Relaxed crystal structures

Lu6UO12 (R-3), relaxed in r2SCAN+rVV10:
{"group": "R-3", "cell": {"a": 9.753, "c": 9.134}, "sites": [["Lu", "18f", 0.0354, 0.25, 0.6401], ["U", "3a", 0, 0, 0], ["O", "18f", 0.0285, 0.2177, 0.3953], ["O", "18f", 0.0329, 0.1978, 0.8842]]}
